Relaxed surfaces of TmGeO (R-3m)

Miller indices refer to the conventional cell with roughly a = 3.8 Å, c = 25.1 Å. A slab's termination, or an adsorbate's site, needn't be the most stable one. Unless it was free, the lattice is the bulk crystal's, which may come from another functional.

A (01-12) slab (10 Ge, 10 O and 10 Tm atoms), relaxed in r2SCAN:
30
Lattice="3.7809 0 0 0 8.4591 0 0 0 29.4501" pbc="T T F"
Ge 1.89 2.474 7.552
O 0 6.536 7.903
Tm 0 0.159 8.407
Tm 1.89 5.748 8.599
Ge 0 3.295 8.893
O 1.89 7.914 9.282
O 1.89 5.642 10.832
Ge 0 1.752 10.891
Tm 1.89 7.799 11.443
Tm 0 4.868 11.715
Ge 1.89 2.528 12.226
O 0 7.021 12.332
O 0 4.811 13.975
Ge 1.89 0.871 14.06
Tm 0 6.956 14.564
Tm 1.89 4.047 14.886
Ge 0 1.674 15.39
O 1.89 6.193 15.475
O 1.89 3.983 17.118
Ge 0 0.017 17.224
Tm 1.89 6.136 17.735
Tm 0 3.205 18.008
Ge 1.89 0.793 18.559
O 0 5.362 18.618
O 0 3.089 20.168
Ge 1.89 7.709 20.557
Tm 0 5.255 20.851
Tm 1.89 2.386 21.043
O 1.89 4.468 21.547
Ge 0 0.07 21.898

A (01-15) slab (20 Ge, 20 O and 20 Tm atoms), relaxed in r2SCAN:
60
Lattice="7.5617 0 0 1.8904 9.8271 0 0 0 28.0509" pbc="T T F"
Ge 4.45 9.395 7.834
Ge 6.895 9.392 7.828
O 5.693 3.046 7.916
O 1.872 3.055 7.895
Tm 7.564 2.089 8.313
Tm 3.781 2.143 8.363
Ge 3.824 7.26 8.856
Ge 7.52 7.262 8.863
Tm 1.88 4.848 9.041
Tm 5.682 4.84 9.081
O 7.573 3.872 9.647
O 3.77 3.938 9.67
O 7.561 1.203 10.317
Ge 1.893 7.676 10.45
O 3.783 1.311 10.461
Ge 5.67 7.575 10.526
Tm 1.912 0.193 10.962
Tm 5.651 0.192 10.962
Tm 3.783 3.096 11.697
Tm 7.56 3.062 11.667
Ge 1.882 5.569 11.849
Ge 5.68 5.515 11.899
O 1.865 2.036 12.252
O 5.698 2.023 12.258
O 3.786 9.243 13.051
O 7.557 9.24 13.056
Ge 3.78 5.818 13.382
Ge 7.564 5.821 13.396
Tm 1.889 8.218 13.665
Tm 5.674 8.21 13.673
Tm 1.889 1.275 14.333
Tm 5.674 1.267 14.34
Ge 3.783 3.667 14.623
Ge 7.561 3.664 14.609
O 7.567 0.245 14.949
O 3.776 0.242 14.954
O 1.865 7.462 15.747
O 5.697 7.449 15.753
Ge 1.882 3.971 16.106
Ge 5.68 3.916 16.156
Tm 3.78 6.389 16.308
Tm 7.565 6.423 16.339
Tm 1.912 9.293 17.043
Tm 5.651 9.292 17.043
Ge 1.892 1.911 17.479
O 3.78 8.174 17.544
Ge 5.67 1.809 17.555
O 7.563 8.282 17.688
O 3.792 5.547 18.335
O 7.551 5.613 18.358
Tm 1.881 4.645 18.924
Tm 5.683 4.637 18.964
Ge 3.739 2.225 19.149
Ge 7.604 2.223 19.142
Tm 3.781 7.342 19.642
Tm 7.56 7.397 19.692
O 1.87 6.439 20.09
O 5.691 6.43 20.111
Ge 0.667 0.093 20.177
Ge 3.113 0.091 20.171

A (0001) slab (4 Ge, 4 O and 4 Tm atoms), relaxed in r2SCAN:
12
Lattice="3.7809 0 0 -1.8904 3.2743 0 0 0 29.9326" pbc="T T F"
O 0 0 7.688
Tm 1.89 1.091 8.207
Ge 0 2.183 10.332
Ge 1.89 1.091 11.446
Tm 0 2.183 13.595
O 0 0 14.109
O 0 2.183 15.823
Tm 0 0 16.337
Ge 1.89 1.091 18.486
Ge 0 0 19.601
Tm 1.89 1.091 21.726
O 0 2.183 22.244

A (10-10) slab (20 Ge, 20 O and 20 Tm atoms), relaxed in r2SCAN:
60
Lattice="3.7809 0 0 0 24.5179 0 0 0 26.2144" pbc="T T F"
O 0 15.499 7.941
Tm 0 17.581 7.909
Ge 0 3.404 7.982
Ge 1.89 11.685 8.547
Ge 1.89 4.837 8.598
Tm 1.89 14.883 8.819
O 1.89 17.252 8.784
Tm 1.89 1.293 8.979
O 1.89 23.696 8.957
Ge 0 19.97 9.485
Ge 0 12.734 9.731
Tm 0 23.117 9.831
O 0 0.86 9.978
Tm 0 9.694 10.027
O 0 7.578 10.064
Ge 1.89 20.852 10.749
Tm 1.89 6.966 10.849
Ge 1.89 3.54 10.866
O 1.89 15.494 10.938
Tm 1.89 17.751 10.971
O 1.89 9.24 11.054
Ge 0 4.666 11.999
Tm 0 14.977 12.001
O 0 17.212 12.027
O 0 23.579 12.007
Tm 0 1.323 12.112
Ge 0 11.803 12.078
Tm 1.89 23.059 13.03
O 1.89 0.789 13.114
O 1.89 7.383 13.101
Ge 1.89 19.842 13.054
Tm 1.89 9.632 13.185
Ge 1.89 12.849 13.16
Tm 0 6.849 14.102
Ge 0 20.887 14.137
Ge 0 3.507 14.216
O 0 9.112 14.207
O 0 15.478 14.187
Tm 0 17.713 14.214
Tm 1.89 14.939 15.244
O 1.89 23.45 15.161
Ge 1.89 4.633 15.348
O 1.89 17.197 15.277
Tm 1.89 1.206 15.365
Ge 1.89 11.838 15.465
O 0 0.594 16.151
O 0 7.313 16.236
Tm 0 22.997 16.187
Tm 0 9.573 16.383
Ge 0 19.957 16.483
Ge 0 12.72 16.729
Tm 1.89 6.879 17.236
O 1.89 8.995 17.257
O 1.89 15.439 17.431
Tm 1.89 17.808 17.395
Ge 1.89 3.336 17.617
Ge 1.89 21.006 17.668
Ge 0 4.768 18.232
Tm 0 15.109 18.305
O 0 17.191 18.274
